Relaxed point defects in MoAl5 (P6322)

Each is one defect in a periodic cell, named by the atoms that it adds and removes. Nearby atoms may have rearranged, and its site needn't be the most stable one. Unless it was free, the lattice is the bulk crystal's, which may come from another functional.

One interstitial H atom (Al30HMo6), relaxed in r2SCAN with the lattice free:
37
Lattice="-0.0069 -8.4585 -0.0066 7.3258 -4.2233 -0.0086 -0.0065 0.0069 8.835" pbc="T T T"
H 1.774 -8.512 1.224
Al 4.873 -11.243 2.188
Mo 2.43 -9.821 2.172
Al 4.888 -8.423 2.194
Al 7.316 -7.017 2.185
Al 2.458 -6.944 2.223
Mo 0.007 -5.623 2.196
Mo 4.874 -5.615 2.19
Al 2.436 -4.19 2.194
Al 7.263 -4.186 2.227
Al 6.487 -11.212 4.406
Al 4.047 -9.854 4.403
Al 1.643 -8.418 4.403
Al 6.534 -8.421 4.385
Al 4.053 -6.989 4.409
Al 1.605 -5.619 4.419
Al 6.487 -5.629 4.405
Al 4.09 -4.191 4.402
Al 1.61 -2.763 4.408
Mo 4.88 -11.245 6.61
Al 2.432 -9.837 6.603
Al -0.012 -8.43 6.608
Al 4.894 -8.426 6.585
Mo 2.435 -7.02 6.62
Mo 7.318 -7.022 6.595
Al -0.008 -5.603 6.607
Al 4.877 -5.604 6.611
Al 2.44 -4.196 6.616
Al 5.703 -9.853 8.815
Al 3.289 -8.435 8.77
Al 0.791 -6.956 8.793
Al 5.702 -6.997 8.809
Al 3.262 -5.627 8.818
Al 0.779 -4.196 8.819
Al 5.667 -4.198 8.821
Al 3.264 -2.769 8.815
Al 0.791 -1.431 8.792
